Relaxed surfaces of Ba2MgTe3 (Pnma)

Miller indices refer to the conventional cell with roughly a = 9.8 Å, b = 4.8 Å, c = 19.1 Å. A slab's termination, or an adsorbate's site, needn't be the most stable one. Unless it was free, the lattice is the bulk crystal's, which may come from another functional.

A (001) slab (8 Ba, 4 Mg and 12 Te atoms), relaxed in r2SCAN+rVV10 with the first 11 atoms held:
24
Lattice="4.7639 0 0 0 9.8102 0 0 0 33.3863" pbc="T T F"
Ba 3.573 2.373 12.591
Ba 1.191 7.438 14.164
Te 1.191 1.156 14.754
Te 3.573 4.989 15.247
Mg 1.191 3.648 15.942
Ba 3.573 0.744 17.445
Te 1.191 7.956 17.649
Te 1.191 3.051 18.651
Ba 3.573 5.649 18.855
Mg 1.191 8.553 20.358
Te 3.573 0.084 21.053
Te 3.573 6.665 8.088
Ba 1.191 4.126 8.274
Te 3.573 1.8 8.982
Ba 1.191 9.06 9.347
Mg 3.573 6.182 10.81
Te 1.191 4.859 11.631
Te 3.573 8.664 12.004
Te 1.191 6.043 21.499
Ba 1.191 2.582 22.145
Ba 3.573 7.083 23.674
Te 3.573 3.677 24.349
Te 1.191 9.469 24.917
Mg 3.573 1.106 25.016

A (101) slab (16 Ba, 8 Mg and 24 Te atoms), relaxed in r2SCAN+rVV10:
48
Lattice="4.7639 0 0 0 21.4626 0 0 0 35.6448" pbc="T T F"
Ba 3.573 9.967 8.473
Te 1.191 12.182 9.324
Te 1.191 7.783 9.536
Te 1.191 16.343 10.749
Mg 1.191 10.088 11.215
Ba 3.573 18.723 11.335
Ba 3.573 13.76 11.485
Ba 3.573 6.572 11.812
Te 1.191 20.872 12.543
Te 3.573 10.204 12.616
Te 3.573 3.433 12.689
Mg 3.573 0.801 13.291
Mg 1.191 16.343 13.532
Te 1.191 13.641 14.131
Te 1.191 6.929 14.335
Te 3.573 17.522 14.525
Ba 1.191 3.327 15.21
Ba 1.191 10.366 15.381
Mg 3.573 6.777 15.833
Te 3.573 0.738 16.106
Ba 1.191 19.75 16.114
Ba 3.573 14.647 16.615
Te 3.573 9.018 17.446
Te 3.573 4.671 17.567
Te 1.191 16.791 18.078
Te 1.191 12.445 18.199
Ba 1.191 6.816 19.03
Ba 3.573 1.713 19.531
Te 1.191 20.724 19.539
Mg 1.191 14.686 19.811
Ba 3.573 11.096 20.264
Ba 3.573 18.135 20.435
Te 1.191 3.94 21.12
Te 3.573 14.534 21.309
Te 3.573 7.821 21.514
Mg 3.573 5.12 22.113
Mg 1.191 20.661 22.354
Te 1.191 11.258 23.028
Te 1.191 18.029 22.955
Te 3.573 0.59 23.102
Ba 1.191 14.89 23.833
Ba 1.191 7.702 24.16
Ba 1.191 2.74 24.31
Mg 3.573 11.374 24.43
Te 3.573 5.119 24.896
Te 3.573 13.679 26.109
Te 3.573 9.28 26.321
Ba 1.191 11.496 27.172

A (111) slab (24 Ba, 12 Mg and 36 Te atoms), relaxed in r2SCAN+rVV10:
72
Lattice="10.9057 0 0 2.081 19.5644 0 0 0 29.2873" pbc="T T F"
Te 4.469 2.839 8.186
Ba 9.262 15.639 8.356
Mg 5.768 13.903 8.942
Te 8.04 12.5 9.008
Te 10.66 18.654 9.085
Te 6.146 16.575 9.285
Mg 6.443 3.968 9.539
Te 6.355 6.606 9.792
Te 3.427 12.896 9.794
Ba 5.236 0.27 10.135
Ba 5.971 9.921 10.328
Ba 3.185 5.292 10.43
Ba 2.85 16.359 10.517
Ba 10.389 1.661 10.803
Ba 11.281 11.415 10.75
Te 2.627 8.757 11.055
Te 10.724 14.87 11.306
Te 10.796 5.011 11.505
Mg 10.314 17.625 11.636
Te 9.059 9.176 11.813
Te 7.225 2.549 11.913
Te 2.69 1.769 12.079
Mg 11.307 7.652 12.284
Ba 7.385 14.537 12.318
Mg 3.714 12.858 12.649
Ba 7.753 6.078 12.877
Te 12.514 18.566 12.968
Te 8.044 17.958 13.243
Te 5.985 11.498 13.395
Mg 4.849 2.814 13.452
Te 4.24 15.459 13.514
Te 4.321 5.496 13.791
Te 1.494 11.931 14.082
Ba 3.784 8.986 14.365
Ba 4.816 18.799 14.376
Ba 1.201 4.132 14.595
Ba 11.786 15.432 14.692
Ba 8.171 0.765 14.911
Ba 9.202 10.578 14.922
Te 11.493 7.633 15.206
Te 8.665 14.069 15.497
Te 8.747 4.105 15.773
Mg 8.138 16.75 15.835
Te 7.002 8.066 15.892
Te 4.943 1.607 16.045
Te 0.472 0.998 16.319
Ba 5.234 13.487 16.41
Mg 9.273 6.706 16.639
Ba 5.602 5.027 16.969
Mg 1.68 11.912 17.004
Te 10.296 17.795 17.208
Te 5.762 17.015 17.374
Te 3.928 10.389 17.474
Mg 2.673 1.94 17.652
Te 2.191 14.553 17.782
Te 2.263 4.694 17.981
Te 10.359 10.808 18.232
Ba 1.706 8.149 18.537
Ba 2.598 17.904 18.484
Ba 10.137 3.205 18.77
Ba 9.802 14.272 18.857
Ba 7.016 9.643 18.959
Ba 7.751 19.294 19.152
Te 9.56 6.668 19.494
Te 6.632 12.959 19.495
Mg 6.544 15.596 19.749
Te 6.841 2.99 20.002
Te 2.327 0.91 20.202
Mg 7.219 5.661 20.345
Te 4.946 7.065 20.28
Ba 3.725 3.926 20.931
Te 8.517 16.725 21.101

A (102) slab (32 Ba, 16 Mg and 48 Te atoms), relaxed in r2SCAN+rVV10 with the first 38 atoms held:
96
Lattice="9.5279 0 0 0 27.3745 0 0 0 29.5726" pbc="T T F"
Te 3.573 15.051 12.526
Te 8.337 15.051 12.526
Ba 3.573 11.324 12.604
Ba 8.337 11.324 12.604
Ba 1.191 25.126 12.716
Ba 5.955 25.126 12.716
Ba 1.191 6.802 12.782
Ba 5.955 6.802 12.782
Te 1.191 18.853 12.873
Te 5.955 18.853 12.873
Te 3.573 8.522 14.741
Te 8.337 8.522 14.741
Ba 3.573 20.572 14.832
Ba 8.337 20.572 14.832
Ba 3.573 2.249 14.898
Ba 8.337 2.249 14.898
Ba 1.191 16.051 15.01
Ba 5.955 16.051 15.01
Te 1.191 12.324 15.088
Te 5.955 12.324 15.088
Te 1.191 23.067 15.576
Te 5.955 23.067 15.576
Te 1.191 27.243 15.6
Te 5.955 27.243 15.6
Te 1.191 4.759 15.83
Te 5.955 4.759 15.83
Mg 3.573 6.205 16.267
Mg 8.337 6.205 16.267
Mg 3.573 12.8 16.521
Mg 8.337 12.8 16.521
Te 1.191 18.991 17.047
Te 5.955 18.991 17.047
Ba 1.191 9.334 17.214
Ba 5.955 9.334 17.214
Ba 3.573 25.072 17.241
Ba 8.337 25.072 17.241
Te 3.573 15.415 17.408
Te 8.337 15.415 17.408
Te 8.337 1.84 7.948
Te 1.243 5.49 8.279
Te 5.903 5.49 8.279
Ba 8.337 13.837 8.392
Ba 3.573 22.615 8.385
Ba 8.337 22.689 8.49
Ba 1.206 8.921 8.594
Ba 5.94 8.921 8.594
Te 1.171 16.084 8.721
Te 5.975 16.084 8.721
Te 1.18 20.322 8.728
Te 5.966 20.322 8.728
Te 1.173 25.203 8.834
Te 5.973 25.203 8.834
Mg 8.337 26.852 9.22
Mg 8.337 5.638 9.6
Mg 3.573 26.171 9.618
Mg 3.573 5.772 9.708
Te 1.15 11.912 10.127
Te 5.996 11.912 10.127
Ba 3.573 17.98 10.243
Ba 1.073 2.409 10.348
Ba 6.073 2.409 10.348
Ba 8.337 18.034 10.291
Te 8.337 8.316 10.687
Te 3.573 8.403 10.747
Mg 1.283 14.603 11.002
Mg 5.863 14.603 11.002
Mg 1.195 21.146 11.363
Mg 5.951 21.146 11.363
Te 3.573 0.259 11.847
Te 3.573 22.68 11.83
Te 8.337 22.64 11.896
Te 8.337 0.124 11.983
Te 3.573 4.309 12.073
Te 8.337 4.348 12.103
Mg 1.215 21.673 18.024
Mg 5.931 21.673 18.024
Mg 1.115 0.693 18.278
Mg 6.031 0.693 18.278
Te 8.337 2.297 18.641
Te 3.573 11.306 18.847
Te 3.573 2.169 18.928
Te 3.573 7.088 18.882
Te 8.337 7.12 18.877
Te 8.337 11.407 18.904
Ba 1.17 4.757 19.196
Ba 5.976 4.757 19.196
Ba 8.337 18.549 19.196
Ba 3.573 18.363 19.34
Te 8.337 21.947 19.374
Te 3.573 21.952 19.414
Ba 1.366 13.829 19.509
Ba 5.779 13.829 19.509
Te 1.127 25.765 19.721
Te 6.019 25.765 19.721
Ba 3.573 27.026 21.308
Te 3.573 15.669 21.405

A (101) slab (16 Ba, 8 Mg and 24 Te atoms), relaxed in r2SCAN+rVV10:
48
Lattice="4.7639 0 0 0 21.4626 0 0 0 33.1433" pbc="T T F"
Mg 1.191 11.744 8.383
Te 1.191 9.082 8.64
Te 1.191 2.327 8.739
Te 3.573 13.156 8.76
Ba 1.191 5.881 9.905
Ba 1.191 20.343 9.893
Mg 3.573 2.344 10.156
Te 3.573 17.85 10.292
Ba 1.191 15.346 10.479
Ba 3.573 10.087 11.012
Te 3.573 4.554 11.875
Te 3.573 0.213 12.001
Te 1.191 12.338 12.435
Te 1.191 7.968 12.693
Ba 1.191 2.33 13.447
Te 1.191 16.281 13.843
Ba 3.573 18.747 13.895
Mg 1.191 10.24 14.239
Ba 3.573 13.69 14.672
Ba 3.573 6.645 14.759
Te 3.573 10.21 15.748
Te 1.191 20.831 15.655
Te 3.573 3.291 15.856
Mg 3.573 0.592 16.525
Mg 1.191 16.386 16.618
Te 1.191 13.687 17.288
Te 1.191 6.769 17.395
Te 3.573 17.61 17.488
Ba 1.191 10.333 18.384
Ba 1.191 3.288 18.472
Mg 3.573 6.738 18.905
Ba 1.191 19.694 19.249
Te 3.573 0.698 19.3
Ba 3.573 14.648 19.696
Te 3.573 9.011 20.451
Te 3.573 4.641 20.708
Te 1.191 16.766 21.143
Te 1.191 12.424 21.269
Ba 1.191 6.891 22.132
Ba 3.573 1.632 22.664
Te 1.191 20.591 22.851
Mg 1.191 14.635 22.987
Ba 3.573 11.098 23.238
Ba 3.573 18.098 23.25
Te 1.191 3.823 24.384
Te 3.573 14.651 24.405
Te 3.573 7.897 24.503
Mg 3.573 5.235 24.761

A (102) slab (16 Ba, 8 Mg and 24 Te atoms), relaxed in r2SCAN+rVV10:
48
Lattice="4.7639 0 0 0 27.3745 0 0 0 27.614" pbc="T T F"
Te 3.573 1.895 7.988
Te 1.191 5.707 8.424
Ba 3.573 14.018 8.476
Ba 1.191 8.914 8.566
Te 1.191 16.319 8.723
Ba 3.573 22.918 8.664
Te 1.191 20.481 8.836
Mg 3.573 4.487 9.001
Te 1.191 25.327 9.015
Mg 3.573 26.882 9.268
Te 1.191 12.172 10.039
Ba 3.573 18.39 10.407
Ba 1.191 2.123 10.491
Te 3.573 8.622 10.693
Mg 1.191 14.846 11.091
Mg 1.191 21.22 11.526
Te 3.573 4.266 11.908
Te 3.573 0.039 12.037
Te 3.573 22.596 12.075
Ba 1.191 6.663 12.431
Te 3.573 15.04 12.482
Ba 3.573 11.335 12.607
Ba 1.191 25.158 12.837
Te 1.191 18.836 12.931
Te 3.573 8.539 14.683
Ba 3.573 2.217 14.777
Ba 1.191 16.039 15.007
Te 1.191 12.334 15.132
Ba 3.573 20.712 15.183
Te 1.191 4.779 15.539
Te 1.191 27.336 15.577
Te 1.191 23.108 15.706
Mg 3.573 6.155 16.088
Mg 3.573 12.528 16.523
Te 1.191 18.752 16.921
Ba 3.573 25.251 17.123
Ba 1.191 8.984 17.207
Te 3.573 15.202 17.575
Mg 1.191 0.493 18.346
Te 3.573 2.048 18.599
Mg 1.191 22.887 18.613
Te 3.573 6.894 18.778
Te 3.573 11.056 18.891
Ba 1.191 4.457 18.95
Ba 3.573 18.46 19.048
Ba 1.191 13.357 19.138
Te 3.573 21.668 19.19
Te 1.191 25.48 19.626

A (001) slab (8 Ba, 4 Mg and 12 Te atoms), relaxed in r2SCAN+rVV10:
24
Lattice="4.7639 0 0 0 9.8102 0 0 0 33.317" pbc="T T F"
Te 3.573 3.899 8.423
Ba 3.573 7.182 8.354
Te 1.191 9.58 8.865
Mg 3.573 1.356 9.401
Ba 1.191 4.106 11.112
Te 3.573 6.709 11.567
Te 3.573 1.766 12.221
Ba 1.191 9.053 12.595
Mg 3.573 6.117 14.256
Te 1.191 4.752 14.825
Te 3.573 8.647 15.322
Ba 3.573 2.319 15.791
Ba 1.191 7.491 17.526
Te 1.191 1.163 17.995
Te 3.573 5.058 18.492
Mg 1.191 3.693 19.061
Ba 3.573 0.757 20.722
Te 1.191 8.045 21.096
Te 1.191 3.101 21.75
Ba 3.573 5.704 22.206
Mg 1.191 8.454 23.916
Te 3.573 0.23 24.452
Te 1.191 5.911 24.895
Ba 1.191 2.628 24.963

A (001) slab (16 Ba, 8 Mg and 24 Te atoms), relaxed in r2SCAN+rVV10 with the first 27 atoms held:
48
Lattice="4.7639 0 0 0 9.8102 0 0 0 52.4757" pbc="T T F"
Mg 1.191 3.648 15.942
Ba 3.573 0.744 17.445
Te 1.191 7.956 17.649
Te 1.191 3.051 18.651
Ba 3.573 5.649 18.855
Mg 1.191 8.553 20.358
Te 3.573 0.084 21.053
Te 1.191 6.061 21.546
Ba 1.191 2.532 22.136
Ba 3.573 7.278 23.708
Te 3.573 3.749 24.299
Te 1.191 9.727 24.791
Mg 3.573 1.257 25.486
Ba 1.191 4.161 26.989
Te 3.573 6.759 27.194
Te 3.573 1.854 28.195
Ba 1.191 9.066 28.4
Mg 3.573 6.162 29.903
Te 1.191 4.821 30.598
Te 3.573 8.654 31.09
Ba 3.573 2.373 31.681
Ba 1.191 7.438 33.253
Te 1.191 1.156 33.844
Te 3.573 4.989 34.336
Mg 1.191 3.648 35.031
Ba 3.573 0.744 36.534
Te 1.191 7.956 36.739
Te 3.573 6.622 8.094
Ba 1.191 4.085 8.277
Te 3.573 1.749 8.955
Ba 1.191 9.009 9.338
Mg 3.573 6.14 10.82
Te 1.191 4.823 11.641
Te 3.573 8.625 12.003
Ba 3.573 2.313 12.53
Ba 1.191 7.446 14.2
Te 1.191 1.155 14.743
Te 3.573 4.986 15.255
Te 1.191 3.033 37.732
Ba 3.573 5.636 37.91
Mg 1.191 8.565 39.459
Te 3.573 0.056 40.216
Te 1.191 6.032 40.565
Ba 1.191 2.585 41.245
Ba 3.573 7.056 42.765
Te 3.573 3.656 43.456
Te 1.191 9.433 44.021
Mg 3.573 1.07 44.086
